Relaxed structures from a DFT study of Al on W's site at the 1/2⟨111⟩ edge dislocation in W (Im-3m)

They can include metastable forms and reference structures, such as a clean host or a free molecule. Learned potentials proposed many of the starting structures, and made any amorphous part.

The defect in the dipole's cell (AlW608), relaxed in PBEsol with the first 430 atoms held:
609
Lattice="39.8148 0 0 0.4843 31.2347 -2.5757 0 0 7.7272" pbc="T T T"
W 19.298 15.622 -1.289
W 0.711 15.689 -1.291
W 3.355 15.82 -1.294
W 16.659 15.759 -1.286
W 6.01 15.929 -1.294
W 14.012 15.882 -1.284
W 8.679 15.984 -1.291
W 11.351 15.967 -1.287
W 0.592 20.234 -1.29
W 19.429 20.182 -1.291
W 3.272 20.339 -1.292
W 16.762 20.297 -1.286
W 5.967 20.417 -1.292
W 11.377 20.444 -1.288
W 14.076 20.389 -1.286
W 8.672 20.455 -1.29
W 3.152 24.807 -1.289
W 16.925 24.777 -1.291
W 5.909 24.88 -1.291
W 8.663 24.918 -1.29
W 11.415 24.911 -1.289
W 14.168 24.861 -1.289
W 40.011 29.091 -1.287
W 3.028 29.21 -1.289
W 17.08 29.177 -1.29
W 5.849 29.31 -1.29
W 14.257 29.289 -1.29
W 8.653 29.368 -1.291
W 11.45 29.361 -1.29
W 5.374 9.097 -0.057
W 7.901 9.272 -0.063
W 0.574 0.068 -0.001
W 17.627 0.074 -0.002
W 3.426 0.197 -0.001
W 14.772 0.211 -0.003
W 6.273 0.311 -0.003
W 11.928 0.324 0
W 9.102 0.365 -0.002
W 26.237 4.12 -0.001
W 29.012 4.095 0
W 31.789 4.123 0.001
W 23.455 4.192 0
W 34.573 4.195 0
W 20.657 4.295 0.002
W 37.372 4.295 -0.003
W 0.37 4.408 -0.006
W 17.84 4.415 0.005
W 3.21 4.536 -0.01
W 14.991 4.553 0.006
W 6.105 4.687 -0.01
W 12.079 4.715 -0.001
W 9.093 4.819 0
W 23.569 8.638 -0.002
W 26.292 8.576 -0.002
W 29.019 8.553 -0.001
W 31.748 8.574 0.001
W 34.474 8.634 0.002
W 20.855 8.729 0.001
W 37.193 8.722 -0.002
W 18.154 8.838 0.008
W 39.901 8.827 -0.008
W 2.76 8.949 -0.023
W 15.489 8.968 0.026
W 10.375 9.293 0.041
W 29.024 13.022 -0.001
W 31.713 13.048 0.002
W 23.664 13.137 -0.005
W 26.338 13.055 -0.004
W 34.39 13.124 0.003
W 37.052 13.234 0.002
W 21.007 13.252 -0.003
W 18.364 13.384 -0.001
W 39.701 13.363 0
W 2.523 13.502 -0.004
W 15.731 13.528 0.002
W 5.157 13.643 -0.005
W 7.801 13.742 -0.004
W 13.098 13.666 0.002
W 10.452 13.753 0
W 18.472 17.949 0.001
W 39.592 17.923 -0.003
W 2.43 18.047 -0.005
W 5.097 18.148 -0.005
W 15.82 18.071 0.002
W 7.779 18.21 -0.003
W 10.468 18.217 0
W 13.151 18.166 0.002
W 18.644 22.481 -0.005
W 2.308 22.552 -0.002
W 5.031 22.632 -0.004
W 15.933 22.578 -0.001
W 7.758 22.681 -0.003
W 10.486 22.687 -0.001
W 13.212 22.651 0
W 18.875 26.91 -0.005
W 2.158 26.983 0
W 16.072 27.02 -0.002
W 4.952 27.076 -0.002
W 7.733 27.134 -0.003
W 10.508 27.145 -0.002
W 13.285 27.104 -0.001
W 38.972 31.217 -0.001
W 12.895 9.13 0.063
W 7.845 6.914 1.249
W 22.458 2.027 1.288
W 36.509 2.071 1.286
W 19.623 2.152 1.289
W 39.346 2.193 1.285
W 2.385 2.325 1.284
W 16.77 2.29 1.288
W 13.895 2.44 1.286
W 5.261 2.468 1.286
W 8.141 2.579 1.282
W 11.014 2.568 1.288
W 28.098 6.325 1.287
W 30.85 6.332 1.288
W 22.591 6.436 1.289
W 25.346 6.362 1.287
W 33.605 6.383 1.288
W 19.829 6.534 1.292
W 36.365 6.465 1.286
W 17.058 6.646 1.3
W 39.13 6.564 1.281
W 2.091 6.674 1.271
W 4.908 6.789 1.259
W 14.248 6.765 1.31
W 11.331 6.902 1.325
W 25.418 10.831 1.284
W 28.12 10.79 1.286
W 30.826 10.796 1.288
W 33.528 10.847 1.29
W 22.728 10.913 1.284
W 36.219 10.936 1.29
W 20.054 11.022 1.287
W 38.894 11.047 1.287
W 17.401 11.149 1.293
W 1.731 11.175 1.279
W 4.355 11.326 1.27
W 14.775 11.3 1.302
W 6.958 11.479 1.267
W 9.565 11.543 1.288
W 12.173 11.461 1.306
W 22.818 15.442 1.283
W 36.124 15.464 1.291
W 20.178 15.576 1.285
W 38.766 15.598 1.287
W 1.592 15.734 1.284
W 17.539 15.714 1.289
W 14.896 15.844 1.292
W 4.239 15.86 1.281
W 12.24 15.945 1.29
W 6.899 15.955 1.283
W 9.57 15.986 1.287
W 1.483 20.271 1.284
W 17.653 20.261 1.288
W 4.169 20.369 1.283
W 6.868 20.435 1.285
W 12.278 20.431 1.289
W 14.973 20.361 1.29
W 9.574 20.457 1.287
W 1.309 24.746 1.289
W 17.845 24.745 1.283
W 4.072 24.835 1.286
W 15.086 24.836 1.286
W 6.828 24.898 1.285
W 9.58 24.921 1.286
W 12.332 24.899 1.287
W 1.141 29.131 1.288
W 18.025 29.135 1.285
W 3.97 29.246 1.286
W 6.786 29.336 1.285
W 12.383 29.343 1.285
W 15.196 29.255 1.286
W 9.586 29.374 1.285
W 3.644 8.994 2.544
W 6.228 9.16 2.504
W 8.746 9.3 2.54
W 18.579 0.028 2.575
W 1.525 0.112 2.575
W 4.377 0.238 2.574
W 15.724 0.166 2.573
W 7.218 0.338 2.571
W 12.874 0.291 2.574
W 10.042 0.362 2.574
W 27.163 4.106 2.575
W 29.937 4.099 2.576
W 32.716 4.143 2.576
W 24.384 4.164 2.575
W 35.505 4.226 2.575
W 21.591 4.258 2.577
W 38.308 4.331 2.572
W 1.313 4.449 2.568
W 18.781 4.373 2.579
W 15.946 4.505 2.583
W 4.167 4.583 2.566
W 7.089 4.737 2.574
W 13.058 4.661 2.581
W 10.076 4.81 2.566
W 24.476 8.614 2.573
W 27.2 8.563 2.574
W 29.928 8.555 2.576
W 32.656 8.59 2.577
W 21.758 8.696 2.575
W 35.381 8.661 2.577
W 19.052 8.8 2.581
W 38.098 8.755 2.572
W 0.982 8.865 2.564
W 16.375 8.921 2.593
W 13.754 9.07 2.625
W 11.222 9.255 2.642
W 27.232 13.038 2.573
W 29.921 13.024 2.576
W 24.554 13.105 2.571
W 32.607 13.068 2.578
W 21.891 13.211 2.572
W 35.28 13.158 2.579
W 19.244 13.339 2.574
W 37.936 13.276 2.577
W 0.766 13.408 2.574
W 16.608 13.479 2.577
W 3.401 13.55 2.571
W 13.976 13.623 2.578
W 6.037 13.683 2.571
W 11.336 13.732 2.577
W 8.685 13.758 2.573
W 19.353 17.905 2.576
W 0.66 17.966 2.572
W 16.705 18.033 2.577
W 3.317 18.084 2.57
W 14.043 18.138 2.578
W 5.99 18.174 2.571
W 8.675 18.219 2.573
W 11.364 18.205 2.576
W 16.838 22.548 2.574
W 3.215 22.581 2.572
W 14.12 22.63 2.576
W 5.939 22.653 2.572
W 8.667 22.688 2.573
W 11.395 22.68 2.575
W 3.09 27.016 2.574
W 17.005 26.986 2.572
W 5.88 27.1 2.573
W 8.658 27.144 2.573
W 11.433 27.137 2.574
W 14.212 27.08 2.574
W 20.015 31.216 2.575
W 3.022 6.712 3.841
W 5.87 6.835 3.829
W 5.223 11.382 3.842
W 7.826 11.514 3.846
W 20.57 2.109 3.864
W 37.454 2.111 3.861
W 0.48 2.236 3.86
W 17.724 2.243 3.864
W 3.342 2.372 3.86
W 14.856 2.39 3.862
W 6.223 2.512 3.862
W 11.973 2.532 3.86
W 9.099 2.584 3.859
W 26.263 6.345 3.862
W 29.015 6.322 3.863
W 31.768 6.345 3.864
W 23.51 6.408 3.863
W 34.524 6.407 3.863
W 20.75 6.499 3.866
W 37.286 6.497 3.86
W 0.238 6.599 3.854
W 17.984 6.607 3.872
W 15.193 6.724 3.884
W 8.96 6.919 3.85
W 12.319 6.864 3.899
W 26.318 10.813 3.861
W 29.022 10.786 3.862
W 31.728 10.808 3.864
W 23.624 10.882 3.859
W 34.427 10.874 3.866
W 20.943 10.983 3.861
W 37.113 10.971 3.865
W 18.283 11.105 3.866
W 39.78 11.088 3.86
W 2.609 11.222 3.852
W 15.648 11.246 3.874
W 13.041 11.413 3.883
W 10.437 11.53 3.874
W 21.058 15.53 3.86
W 37.005 15.508 3.865
W 39.646 15.643 3.862
W 18.419 15.668 3.863
W 2.473 15.778 3.858
W 15.778 15.802 3.867
W 5.124 15.897 3.857
W 13.127 15.916 3.867
W 7.788 15.974 3.86
W 10.46 15.981 3.864
W 18.542 20.222 3.863
W 2.377 20.306 3.859
W 15.868 20.331 3.865
W 5.068 20.395 3.859
W 7.77 20.447 3.861
W 13.178 20.412 3.865
W 10.476 20.453 3.863
W 2.231 24.778 3.863
W 16.005 24.808 3.861
W 4.99 24.859 3.861
W 7.746 24.911 3.861
W 10.498 24.919 3.862
W 13.25 24.882 3.862
W 18.971 29.092 3.86
W 2.086 29.171 3.863
W 16.137 29.217 3.861
W 4.91 29.28 3.861
W 13.319 29.319 3.861
W 7.72 29.356 3.861
W 10.518 29.371 3.861
W 16.676 0.12 5.149
W 5.325 0.277 5.149
W 13.822 0.253 5.149
W 8.161 0.356 5.148
W 36.438 4.259 5.149
W 39.246 4.369 5.146
W 2.259 4.491 5.142
W 5.133 4.634 5.141
W 11.078 4.768 5.137
W 25.384 8.593 5.149
W 39.001 8.79 5.146
W 1.873 8.905 5.135
W 4.513 9.043 5.108
W 7.064 9.223 5.073
W 28.128 13.027 5.149
W 25.445 13.078 5.147
W 22.777 13.173 5.147
W 20.125 13.295 5.148
W 1.645 13.455 5.149
W 4.278 13.598 5.146
W 6.918 13.717 5.147
W 38.711 17.879 5.149
W 1.544 18.008 5.147
W 4.206 18.118 5.146
W 6.884 18.195 5.147
W 17.742 22.515 5.148
W 4.122 22.608 5.147
W 6.848 22.669 5.148
W 17.939 26.949 5.147
W 6.806 27.119 5.148
W 9.583 27.148 5.149
W 15.141 27.052 5.149
W 39.438 0.025 5.15
W 2.475 0.155 5.151
W 10.984 0.347 5.151
W 25.311 4.14 5.151
W 28.088 4.098 5.151
W 30.863 4.108 5.152
W 22.524 4.224 5.152
W 33.644 4.167 5.151
W 19.72 4.334 5.154
W 16.896 4.459 5.158
W 14.028 4.606 5.156
W 8.095 4.783 5.159
W 28.11 8.556 5.15
W 30.838 8.562 5.152
W 33.565 8.611 5.153
W 22.663 8.666 5.15
W 36.287 8.69 5.151
W 19.952 8.763 5.154
W 17.263 8.878 5.163
W 14.616 9.017 5.187
W 12.057 9.2 5.225
W 9.556 9.3 5.156
W 30.817 13.033 5.152
W 33.499 13.094 5.154
W 36.167 13.195 5.154
W 38.819 13.319 5.152
W 17.486 13.431 5.151
W 14.854 13.577 5.154
W 12.218 13.703 5.154
W 9.568 13.762 5.15
W 20.233 17.86 5.15
W 17.589 17.992 5.153
W 14.932 18.106 5.154
W 9.572 18.221 5.15
W 12.259 18.189 5.153
W 1.403 22.52 5.151
W 15.027 22.606 5.151
W 9.577 22.69 5.15
W 12.304 22.668 5.151
W 1.223 26.947 5.152
W 4.022 27.047 5.15
W 12.358 27.123 5.15
W 20.968 31.17 5.151
W 35.567 2.032 6.438
W 21.515 2.067 6.44
W 18.675 2.197 6.44
W 38.399 2.151 6.436
W 1.431 2.28 6.436
W 15.814 2.339 6.439
W 4.301 2.42 6.437
W 12.933 2.49 6.436
W 7.182 2.55 6.436
W 10.057 2.582 6.439
W 27.181 6.332 6.438
W 29.933 6.325 6.439
W 24.428 6.383 6.439
W 32.686 6.362 6.44
W 35.444 6.435 6.438
W 21.671 6.467 6.441
W 38.208 6.53 6.435
W 1.163 6.636 6.426
W 18.907 6.569 6.446
W 3.961 6.749 6.413
W 6.849 6.882 6.393
W 27.219 10.799 6.437
W 29.924 10.788 6.439
W 32.629 10.825 6.441
W 21.835 10.947 6.436
W 24.52 10.855 6.435
W 35.324 10.903 6.442
W 38.005 11.008 6.439
W 0.849 11.131 6.433
W 19.167 11.063 6.44
W 16.523 11.196 6.447
W 3.483 11.273 6.424
W 6.089 11.435 6.417
W 8.694 11.537 6.429
W 21.938 15.485 6.435
W 37.886 15.553 6.44
W 16.128 6.685 6.456
W 13.293 6.811 6.466
W 10.273 6.922 6.451
W 13.906 11.357 6.457
W 11.304 11.501 6.455
W 29.904 19.713 -1.28
W 27.302 19.76 -1.303
W 32.512 19.805 -1.267
W 24.696 19.893 -1.307
W 22.075 20.048 -1.297
W 35.12 19.963 -1.276
W 37.751 20.109 -1.285
W 28.236 24.3 -1.321
W 25.28 24.436 -1.319
W 34.637 24.488 -1.271
W 22.458 24.558 -1.304
W 37.434 24.606 -1.276
W 0.389 24.713 -1.286
W 19.687 24.674 -1.296
W 28.528 28.656 -1.295
W 31.408 28.679 -1.285
W 25.658 28.756 -1.287
W 34.289 28.817 -1.288
W 22.774 28.91 -1.29
W 19.918 29.048 -1.291
W 37.161 28.961 -1.287
W 31.747 24.354 -1.24
W 26.547 22.061 -0.065
W 26.383 17.547 -0.005
W 29.03 17.489 -0.001
W 31.679 17.526 0.002
W 34.319 17.64 0.002
W 23.745 17.669 -0.004
W 21.112 17.813 -0.002
W 36.954 17.783 0.001
W 29.056 21.995 0.004
W 23.98 22.227 -0.033
W 34.103 22.186 0.037
W 36.731 22.334 0.014
W 21.332 22.365 -0.012
W 39.414 22.451 0.003
W 27.498 26.471 0.016
W 30.51 26.479 -0.034
W 24.549 26.647 -0.01
W 33.464 26.601 0.007
W 36.335 26.749 0.006
W 21.694 26.786 -0.008
W 39.165 26.873 0.002
W 27.609 30.896 -0.001
W 30.432 30.879 0.001
W 24.768 30.994 0.001
W 33.265 30.959 0
W 21.917 31.126 0.001
W 36.117 31.085 -0.003
W 31.561 22.002 0.063
W 25.277 1.925 1.288
W 28.079 1.871 1.289
W 30.874 1.885 1.288
W 33.684 1.961 1.288
W 25.471 15.33 1.282
W 28.136 15.265 1.284
W 30.807 15.271 1.29
W 33.472 15.345 1.292
W 28.169 19.731 1.271
W 30.777 19.737 1.305
W 25.562 19.835 1.267
W 33.384 19.848 1.307
W 22.952 19.998 1.275
W 35.995 20.013 1.297
W 20.314 20.138 1.284
W 38.635 20.152 1.289
Al 29.503 24.345 1.284
W 26.22 24.383 1.256
W 32.753 24.391 1.317
W 23.395 24.52 1.267
W 35.572 24.528 1.306
W 20.607 24.636 1.279
W 38.36 24.643 1.294
W 26.607 28.721 1.284
W 29.49 28.654 1.289
W 32.373 28.726 1.292
W 23.731 28.861 1.286
W 35.25 28.867 1.289
W 20.867 29.002 1.285
W 38.113 29.005 1.288
W 27.384 21.991 2.515
W 24.845 22.173 2.534
W 27.265 17.518 2.572
W 29.914 17.49 2.575
W 24.624 17.625 2.571
W 32.561 17.558 2.579
W 35.199 17.686 2.578
W 21.99 17.765 2.573
W 37.833 17.831 2.575
W 29.885 21.997 2.581
W 32.398 22.074 2.639
W 34.97 22.239 2.604
W 22.222 22.322 2.559
W 19.544 22.443 2.569
W 37.623 22.376 2.584
W 0.501 22.487 2.577
W 28.468 26.473 2.609
W 31.48 26.476 2.561
W 25.512 26.594 2.567
W 22.64 26.742 2.567
W 34.427 26.655 2.584
W 37.28 26.792 2.58
W 19.811 26.871 2.57
W 40.102 26.911 2.577
W 28.552 30.878 2.575
W 31.374 30.898 2.577
W 25.72 30.954 2.577
W 34.217 30.999 2.575
W 22.868 31.081 2.577
W 37.068 31.129 2.574
W 26.433 19.792 3.842
W 23.826 19.948 3.849
W 27.226 24.347 3.816
W 24.33 24.48 3.844
W 21.532 24.598 3.849
W 26.211 1.901 3.864
W 29.01 1.868 3.864
W 31.809 1.904 3.863
W 23.399 1.991 3.863
W 34.622 1.994 3.864
W 26.359 15.303 3.858
W 29.027 15.261 3.862
W 31.697 15.288 3.866
W 23.702 15.402 3.858
W 34.357 15.381 3.869
W 29.041 19.711 3.856
W 31.643 19.769 3.878
W 34.25 19.909 3.881
W 21.197 20.094 3.857
W 36.872 20.063 3.87
W 39.52 20.194 3.863
W 30.748 24.301 3.897
W 33.689 24.445 3.893
W 36.509 24.566 3.877
W 18.765 24.709 3.858
W 39.281 24.679 3.869
W 27.572 28.674 3.861
W 30.452 28.658 3.871
W 24.691 28.811 3.863
W 33.322 28.762 3.862
W 36.207 28.915 3.865
W 21.82 28.957 3.861
W 39.062 29.048 3.865
W 28.146 17.499 5.149
W 25.503 17.584 5.148
W 22.868 17.718 5.147
W 28.23 21.955 5.097
W 25.707 22.12 5.098
W 23.107 22.277 5.128
W 20.441 22.404 5.142
W 23.592 26.697 5.144
W 20.751 26.83 5.145
W 35.166 31.041 5.149
W 38.021 31.173 5.15
W 30.797 17.505 5.153
W 33.441 17.598 5.153
W 36.076 17.736 5.154
W 30.713 21.962 5.212
W 33.238 22.134 5.201
W 35.845 22.29 5.171
W 38.515 22.414 5.157
W 29.489 26.403 5.151
W 26.491 26.532 5.151
W 32.485 26.539 5.153
W 35.383 26.704 5.157
W 38.224 26.833 5.155
W 26.663 30.925 5.152
W 29.491 30.868 5.152
W 32.321 30.928 5.151
W 23.82 31.036 5.153
W 27.146 1.883 6.44
W 29.941 1.873 6.439
W 32.744 1.929 6.439
W 24.337 1.957 6.439
W 27.246 15.279 6.435
W 29.917 15.262 6.439
W 32.584 15.315 6.444
W 24.585 15.365 6.433
W 35.241 15.42 6.443
